Relaxed crystal structures

CuScO2 (P63/mmc), relaxed in r2SCAN+U+rVV10:
{"group": "P6_3/mmc", "cell": {"a": 3.199, "c": 11.41}, "sites": [["Cu", "2c", "1/3", "2/3", 0.25], ["Sc", "2a", 0, 0, 0], ["O", "4f", "1/3", "2/3", 0.0893]]}

CuCdVO4 (Cmcm), relaxed in PBEsol:
{"group": "Cmcm", "cell": {"a": 5.977, "b": 8.913, "c": 6.464}, "sites": [["Cu", "4c", 0, 0.3127, 0.25], ["Cd", "4a", 0, 0, 0], ["V", "4c", 0, 0.633, 0.25], ["O", "8f", 0, 0.2595, 0.5308], ["O", "8g", 0.2347, 0.5149, 0.25]]}
